Relaxed structures: Bi2Te3 on PtSTe

In the stack, the two sheets are strained by up to about 3% to share a cell.

The stack (Bi6Pt4S4Te13), relaxed in r2SCAN+rVV10:
27
Lattice="7.5409 0 0 -3.7705 6.5306 0 0 0 27.9618" pbc="T T F"
S 0.004 2.176 7.009
S 3.771 2.177 7.009
S -1.887 5.44 7.009
S 1.883 5.445 7.009
Pt -0.001 0.001 8.211
Pt 3.768 0 8.212
Pt -1.881 3.263 8.211
Pt 1.885 3.267 8.211
Te 1.881 1.094 9.643
Te 5.651 1.084 9.647
Te 3.779 4.351 9.638
Te 0.001 4.356 9.652
Te 2.83 0.163 13.394
Te -0.943 2.352 13.391
Te 2.813 4.525 13.399
Bi 0.309 0.171 15.132
Bi 4.082 2.346 15.131
Bi 0.311 4.524 15.129
Te 5.339 0.172 17.18
Te 1.568 2.344 17.181
Te -2.207 4.524 17.181
Bi 2.823 0.17 19.244
Bi -0.947 2.347 19.244
Bi 2.825 4.524 19.244
Te 0.31 0.17 20.967
Te 4.08 2.347 20.967
Te 0.31 4.524 20.967
